Relaxed crystal structures

HgGa4Sb4Se (R3m), relaxed in HSE06:
{"group": "R3m", "cell": {"a": 4.347, "c": 53.248}, "sites": [["Hg", "3a", 0, 0, 0], ["Ga", "3a", 0, 0, 0.1992], ["Ga", "3a", 0, 0, 0.3998], ["Ga", "3a", 0, 0, 0.5991], ["Ga", "3a", 0, 0, 0.7993], ["Sb", "3a", 0, 0, 0.1493], ["Sb", "3a", 0, 0, 0.5491], ["Sb", "3a", 0, 0, 0.7494], ["Sb", "3a", 0, 0, 0.9487], ["Se", "3a", 0, 0, 0.3541]]}

Ba3La2Sb2Se3 (R3m), relaxed in HSE06:
{"group": "R3m", "cell": {"a": 4.655, "c": 57.726}, "sites": [["La", "3a", 0, 0, 0], ["Sb", "3a", 0, 0, 0.6965], ["Ba", "3a", 0, 0, 0.4011], ["Se", "3a", 0, 0, 0.1027], ["La", "3a", 0, 0, 0.7998], ["Sb", "3a", 0, 0, 0.4964], ["Ba", "3a", 0, 0, 0.201], ["Se", "3a", 0, 0, 0.9027], ["Ba", "3a", 0, 0, 0.601], ["Se", "3a", 0, 0, 0.3029]]}

CsLa4Sb3Se2 (R3m), relaxed in HSE06:
{"group": "R3m", "cell": {"a": 4.573, "c": 59.36}, "sites": [["Se", "3a", 0, 0, 0], ["La", "3a", 0, 0, 0.3592], ["Sb", "3a", 0, 0, 0.7253], ["La", "3a", 0, 0, 0.0905], ["Sb", "3a", 0, 0, 0.4562], ["La", "3a", 0, 0, 0.8215], ["Sb", "3a", 0, 0, 0.187], ["La", "3a", 0, 0, 0.5529], ["Se", "3a", 0, 0, 0.9121], ["Cs", "3a", 0, 0, 0.2882]]}

CsLa4Sb3SeS (R3m), relaxed in HSE06:
{"group": "R3m", "cell": {"a": 4.553, "c": 58.554}, "sites": [["S", "3a", 0, 0, 0], ["La", "3a", 0, 0, 0.6899], ["Sb", "3a", 0, 0, 0.39], ["La", "3a", 0, 0, 0.0891], ["Sb", "3a", 0, 0, 0.7887], ["La", "3a", 0, 0, 0.4879], ["Sb", "3a", 0, 0, 0.1873], ["La", "3a", 0, 0, 0.8871], ["Se", "3a", 0, 0, 0.5802], ["Cs", "3a", 0, 0, 0.2904]]}

CsBaLa3Sb2Se3 (R3m), relaxed in HSE06:
{"group": "R3m", "cell": {"a": 4.604, "c": 59.321}, "sites": [["Se", "3a", 0, 0, 0], ["La", "3a", 0, 0, 0.6909], ["Sb", "3a", 0, 0, 0.3909], ["La", "3a", 0, 0, 0.0886], ["Sb", "3a", 0, 0, 0.788], ["La", "3a", 0, 0, 0.4863], ["Se", "3a", 0, 0, 0.1796], ["Ba", "3a", 0, 0, 0.8858], ["Se", "3a", 0, 0, 0.5798], ["Cs", "3a", 0, 0, 0.2869]]}

CsBaLa3Sb2TeSeS (R3m), relaxed in HSE06:
{"group": "R3m", "cell": {"a": 4.609, "c": 59.965}, "sites": [["Se", "3a", 0, 0, 0], ["La", "3a", 0, 0, 0.6905], ["Sb", "3a", 0, 0, 0.3902], ["La", "3a", 0, 0, 0.0875], ["Sb", "3a", 0, 0, 0.7866], ["La", "3a", 0, 0, 0.4846], ["S", "3a", 0, 0, 0.175], ["Ba", "3a", 0, 0, 0.8791], ["Te", "3a", 0, 0, 0.5776], ["Cs", "3a", 0, 0, 0.2874]]}

Ba4HfSb2Se2S (R3m), relaxed in HSE06:
{"group": "R3m", "cell": {"a": 4.518, "c": 57.674}, "sites": [["Hf", "3a", 0, 0, 0], ["Sb", "3a", 0, 0, 0.6926], ["Ba", "3a", 0, 0, 0.3994], ["S", "3a", 0, 0, 0.0981], ["Ba", "3a", 0, 0, 0.7969], ["Se", "3a", 0, 0, 0.4979], ["Ba", "3a", 0, 0, 0.1988], ["Se", "3a", 0, 0, 0.8998], ["Ba", "3a", 0, 0, 0.6006], ["Sb", "3a", 0, 0, 0.3074]]}

BaHfSb2 (R-3m), relaxed in HSE06:
{"group": "R-3m", "cell": {"a": 4.353, "c": 23.482}, "sites": [["Hf", "3a", 0, 0, 0], ["Ba", "3b", 0, 0, 0.5], ["Sb", "6c", 0, 0, 0.2667]]}

Ba3SrHfSb2Se3 (R3m), relaxed in HSE06:
{"group": "R3m", "cell": {"a": 4.5, "c": 57.411}, "sites": [["Hf", "3a", 0, 0, 0], ["Sb", "3a", 0, 0, 0.6929], ["Ba", "3a", 0, 0, 0.3999], ["Se", "3a", 0, 0, 0.101], ["Sr", "3a", 0, 0, 0.7988], ["Se", "3a", 0, 0, 0.4965], ["Ba", "3a", 0, 0, 0.1978], ["Se", "3a", 0, 0, 0.899], ["Ba", "3a", 0, 0, 0.6001], ["Sb", "3a", 0, 0, 0.3071]]}
